Relaxed structures: Pm-3m RuAl(110) on Fm-3m NbN(100)

3 cells of RuAl(110) on 4 of NbN(100), with [1-10] along [001]; the film is strained by +4.5% and −1.4% in the plane and −0.4% along its normal. The learned potential PET-MAD placed the film on the substrate, for up to three pairs of terminations. DFT then relaxed up to 6 Å on each side of the interface, with the rest of the substrate held and the rest of the film rigid, and the same atoms of each slab alone.

The interface (18 Al, 24 N, 24 Nb and 18 Ru atoms), relaxed in r2SCAN+rVV10:
84
Lattice="3.1143 3.1143 0 -6.2286 6.2286 0 0 0 38.4" pbc="T T F"
N -3.106 3.116 7.154
N 0.008 3.116 7.154
N -6.221 6.23 7.154
N -3.106 6.23 7.154
Nb -1.551 1.558 7.429
Nb -4.666 4.672 7.429
Nb -1.551 4.672 7.429
Nb -4.666 7.786 7.429
Nb 0.001 0.001 9.352
Nb -3.113 3.116 9.352
Nb 0.001 3.116 9.352
Nb -3.114 6.23 9.352
N -1.556 1.559 9.539
N 1.558 1.559 9.539
N -4.67 4.673 9.539
N -1.556 4.673 9.539
N 0 0 11.705
Nb -1.557 1.557 11.705
Nb 1.557 1.557 11.705
N -3.114 3.114 11.705
N 0 3.114 11.705
Nb -4.671 4.671 11.705
Nb -1.557 4.671 11.705
N -3.114 6.229 11.705
N -1.353 1.557 13.815
N 1.564 1.773 13.824
N -1.764 4.672 13.795
N -1.548 7.589 13.817
Nb -0.003 3.319 13.912
Nb 0.001 6.023 13.887
Nb -6.025 6.24 13.931
Nb -3.308 6.237 13.897
Nb -1.5 4.648 15.949
Nb -4.662 7.713 15.931
Nb -4.713 4.732 15.977
Nb 1.475 4.696 15.964
N -3.141 3.147 16.145
N -3.1 6.206 16.144
N 0.019 3.072 16.151
N 3.057 3.133 16.174
N -1.553 4.659 18.032
N 1.539 4.678 18.144
N -1.554 7.772 18.14
N -4.668 7.769 18.24
Nb -3.106 9.327 18.363
Nb -0.02 3.13 18.513
Nb -3.088 6.183 18.528
Nb -0.003 6.208 18.576
Ru 1.544 1.574 20.361
Ru -0.609 3.714 20.818
Ru -2.538 5.647 20.822
Al 2.003 4.219 20.874
Al -2.038 8.262 20.886
Al -0.017 6.24 21.186
Al 0.52 2.589 22.846
Al -3.672 6.78 22.849
Ru 3.095 3.127 22.859
Ru 1.061 5.162 23.012
Ru -1.096 7.318 23.015
Al -1.572 4.68 23.054
Ru 1.54 1.57 24.977
Ru -0.516 3.628 25.045
Ru -2.63 5.739 25.043
Al 2.088 4.137 25.059
Al -0.016 6.24 25.067
Al -2.122 8.346 25.059
Al 0.502 2.607 27.123
Ru 3.099 3.127 27.139
Al -1.574 4.684 27.123
Ru 1.022 5.203 27.139
Al -3.65 6.76 27.123
Ru -1.054 7.279 27.139
Ru 1.54 1.567 29.196
Ru -0.537 3.643 29.196
Al 2.058 4.162 29.224
Ru -2.613 5.72 29.196
Al -0.018 6.238 29.224
Al -2.095 8.314 29.224
Al 0.499 2.603 31.268
Ru 3.096 3.122 31.271
Al -1.578 4.68 31.268
Ru 1.02 5.198 31.271
Al -3.654 6.756 31.268
Ru -1.056 7.274 31.271

The strained slab of Pm-3m RuAl(110) alone (18 Al and 18 Ru atoms), relaxed in r2SCAN+rVV10:
36
Lattice="3.1143 3.1143 0 -6.2286 6.2286 0 0 0 24" pbc="T T F"
Al -1.005 1.021 6.784
Al -3.081 3.098 6.784
Ru -0.486 3.616 6.814
Al -5.157 5.174 6.784
Ru -2.562 5.692 6.814
Ru -4.638 7.769 6.814
Ru -2.043 2.059 8.871
Al 0.552 2.578 8.876
Ru -4.119 4.135 8.871
Al -1.524 4.654 8.876
Ru -6.195 6.211 8.871
Al -3.6 6.73 8.876
Al -1.004 1.022 10.951
Al -3.081 3.098 10.951
Ru -0.485 3.617 10.954
Al -5.157 5.174 10.951
Ru -2.562 5.693 10.954
Ru -4.638 7.769 10.954
Al 0.552 2.579 13.034
Al -1.524 4.655 13.034
Al -3.6 6.731 13.034
Ru -2.042 2.06 13.051
Ru -4.118 4.136 13.051
Ru -6.194 6.212 13.051
Al -1.007 1.019 15.136
Al -3.083 3.095 15.136
Ru -0.487 3.615 15.107
Al -5.159 5.171 15.136
Ru -2.563 5.691 15.107
Ru -4.639 7.767 15.107
Ru -2.045 2.055 17.183
Al 0.548 2.575 17.18
Ru -4.121 4.131 17.183
Al -1.528 4.651 17.18
Ru -6.197 6.207 17.183
Al -3.604 6.727 17.18
